Relaxed structures: Sr2Sn3O8

In Sr2Sn3O8, one O atom in 16 (site 2 of 3) was replaced by P, S or Br. All runs used one cell of 26 atoms, in which the atoms and the lattice relaxed.

Sr2Sn3O8 (C2/m), relaxed in r2SCAN:
{"group": "C2/m", "cell": {"a": 11.925, "b": 6.432, "c": 5.405, "beta": 110.43}, "sites": [["O", "4i", 0.0965, 0, 0.4083], ["O", "4i", 0.1068, 0.5, 0.4624], ["O", "8j", 0.1012, 0.2183, 0.8915], ["Sn", "2a", 0, 0, 0], ["Sn", "4h", 0, 0.2609, 0.5], ["Sr", "4i", 0.2196, 0.5, 0.1616]]}

P substituting for O (site 2 of 3) in Sr2Sn3O8 (C2/m), 1 in 16, spin-polarized, relaxed in r2SCAN:
26
Lattice="0 -6.5467 0 -6.1503 -3.2733 0.1607 3.9542 0 -10.1012" pbc="T T T"
O 2.633 -5.13 -9.634
O 2.633 -1.417 -9.634
Sr 0.214 -6.547 -9.143
O -1.86 -3.273 -7.833
O -1.778 -6.547 -7.562
P 1.107 -3.273 -7.592
Sn -3.116 -8.143 -7.437
Sn -3.116 -4.95 -7.437
O 1.69 -6.547 -7.134
O -2.785 -8.391 -5.383
O -2.785 -4.703 -5.383
Sr -0.727 -3.273 -5.331
Sn 1.911 -6.547 -5.088
O 0.515 -5.152 -4.489
O 0.515 -1.395 -4.489
Sr -1.828 -6.547 -4.108
O -3.793 -3.273 -2.86
O -3.787 -6.547 -2.576
Sn -5.112 -8.118 -2.371
Sn -5.112 -4.976 -2.371
O -0.336 -3.273 -2.434
O -0.283 -6.547 -2.081
Sr -2.278 -3.273 -0.826
O -4.64 -8.404 -0.401
O -4.64 -4.69 -0.401
Sn -6.071 -3.273 0.141

P substituting for O (site 2 of 3) in Sr2Sn3O8 (C2/m), 1 in 16, spin-polarized, relaxed in PBEsol:
26
Lattice="0 -6.5266 0 -6.0663 -3.2633 0.1524 3.885 0 -10.1669" pbc="T T T"
O 2.566 -5.115 -9.675
O 2.566 -1.412 -9.675
Sr 0.211 -6.527 -9.209
O -1.822 -3.263 -7.866
P 1.027 -3.263 -7.872
O -1.754 -6.527 -7.612
Sn -3.105 -8.113 -7.467
Sn -3.105 -4.94 -7.467
O 1.62 -6.527 -7.151
O -2.724 -8.362 -5.417
O -2.724 -4.691 -5.417
Sr -0.665 -3.263 -5.447
Sn 1.889 -6.527 -5.097
O 0.48 -5.13 -4.509
O 0.48 -1.396 -4.509
Sr -1.798 -6.527 -4.133
O -3.73 -3.263 -2.877
O -3.722 -6.527 -2.609
Sn -5.055 -8.091 -2.387
Sn -5.055 -4.962 -2.387
O -0.364 -3.263 -2.435
O -0.308 -6.527 -2.076
Sr -2.258 -3.263 -0.828
O -4.556 -8.366 -0.413
O -4.556 -4.687 -0.413
Sn -5.973 -3.263 0.15

S substituting for O (site 2 of 3) in Sr2Sn3O8 (C2/m), 1 in 16, relaxed in r2SCAN:
26
Lattice="0 -6.5387 0 -6.1047 -3.2694 0.1478 3.903 0 -10.1057" pbc="T T T"
O 2.6 -5.14 -9.611
O 2.6 -1.399 -9.611
Sr 0.189 -6.539 -9.173
O -1.838 -3.269 -7.838
S 1.111 -3.269 -7.664
O -1.83 -6.539 -7.584
Sn -3.123 -8.145 -7.454
Sn -3.123 -4.932 -7.454
O 1.635 -6.539 -7.139
O -2.777 -8.378 -5.426
O -2.777 -4.7 -5.426
Sr -0.659 -3.269 -5.432
Sn 1.893 -6.539 -5.075
O 0.491 -5.149 -4.485
O 0.491 -1.389 -4.485
Sr -1.82 -6.539 -4.118
O -3.766 -3.269 -2.869
O -3.764 -6.539 -2.595
Sn -5.09 -8.105 -2.38
Sn -5.09 -4.972 -2.38
O -0.348 -3.269 -2.398
O -0.294 -6.539 -2.066
Sr -2.292 -3.269 -0.751
O -4.597 -8.388 -0.415
O -4.597 -4.69 -0.415
Sn -6.006 -3.269 0.139

S substituting for O (site 2 of 3) in Sr2Sn3O8 (C2/m), 1 in 16, relaxed in PBEsol:
26
Lattice="0 -6.5366 0 -6.063 -3.2683 0.1528 3.8842 0 -10.1179" pbc="T T T"
O 2.569 -5.138 -9.625
O 2.569 -1.399 -9.625
Sr 0.201 -6.537 -9.189
O -1.801 -3.268 -7.839
S 1.093 -3.268 -7.686
O -1.79 -6.537 -7.597
Sn -3.097 -8.139 -7.458
Sn -3.097 -4.934 -7.458
O 1.612 -6.537 -7.147
O -2.739 -8.37 -5.423
O -2.739 -4.703 -5.423
Sr -0.644 -3.268 -5.446
Sn 1.883 -6.537 -5.08
O 0.471 -5.145 -4.492
O 0.471 -1.391 -4.492
Sr -1.802 -6.537 -4.124
O -3.724 -3.268 -2.864
O -3.72 -6.537 -2.6
Sn -5.054 -8.102 -2.376
Sn -5.054 -4.972 -2.376
O -0.36 -3.268 -2.389
O -0.306 -6.537 -2.069
Sr -2.278 -3.268 -0.742
O -4.545 -8.383 -0.405
O -4.545 -4.69 -0.405
Sn -5.966 -3.268 0.144

Br substituting for O (site 2 of 3) in Sr2Sn3O8 (C2/m), 1 in 16, relaxed in r2SCAN:
26
Lattice="0 -6.6625 0 -6.1486 -3.3312 0.1589 3.9489 0 -10.1167" pbc="T T T"
O 2.604 -5.238 -9.611
O 2.604 -1.424 -9.611
Sr 0.243 -6.662 -9.237
O -1.776 -3.331 -7.878
O -1.851 -6.662 -7.604
Br 0.987 -3.331 -7.629
Sn -3.006 -8.358 -7.456
Sn -3.006 -4.967 -7.456
O 1.717 -6.662 -7.174
O -2.801 -8.543 -5.401
O -2.801 -4.782 -5.401
Sr -0.733 -3.331 -5.177
Sn 1.886 -6.662 -5.093
O 0.493 -5.263 -4.502
O 0.493 -1.4 -4.502
Sr -1.838 -6.662 -4.106
O -3.793 -3.331 -2.87
O -3.789 -6.662 -2.572
O -0.338 -3.331 -2.457
Sn -5.104 -8.258 -2.378
Sn -5.104 -5.067 -2.378
O -0.295 -6.662 -2.088
Sr -2.282 -3.331 -0.805
O -4.648 -8.561 -0.396
O -4.648 -4.764 -0.396
Sn -6.082 -3.331 0.102

Br substituting for O (site 2 of 3) in Sr2Sn3O8 (C2/m), 1 in 16, relaxed in PBEsol:
26
Lattice="0 -6.6566 0 -6.1081 -3.3283 0.1649 3.9325 0 -10.1243" pbc="T T T"
O 2.577 -5.23 -9.62
O 2.577 -1.426 -9.62
Sr 0.255 -6.657 -9.247
O -1.736 -3.328 -7.873
O -1.805 -6.657 -7.614
Br 0.984 -3.328 -7.631
Sn -2.979 -8.346 -7.456
Sn -2.979 -4.967 -7.456
O 1.697 -6.657 -7.183
O -2.765 -8.529 -5.394
O -2.765 -4.784 -5.394
Sr -0.721 -3.328 -5.179
Sn 1.875 -6.657 -5.097
O 0.471 -5.259 -4.508
O 0.471 -1.398 -4.508
Sr -1.821 -6.657 -4.109
O -3.751 -3.328 -2.864
O -3.747 -6.657 -2.575
O -0.353 -3.328 -2.458
Sn -5.069 -8.25 -2.373
Sn -5.069 -5.063 -2.373
O -0.307 -6.657 -2.09
Sr -2.27 -3.328 -0.797
O -4.596 -8.551 -0.385
O -4.596 -4.762 -0.385
Sn -6.041 -3.328 0.109
